Relaxed crystal structures

TaAl3 (Pm-3m), relaxed in r2SCAN:
{"group": "Pm-3m", "cell": {"a": 3.971}, "sites": [["Al", "3c", 0, 0.5, 0.5], ["Ta", "1a", 0, 0, 0]]}
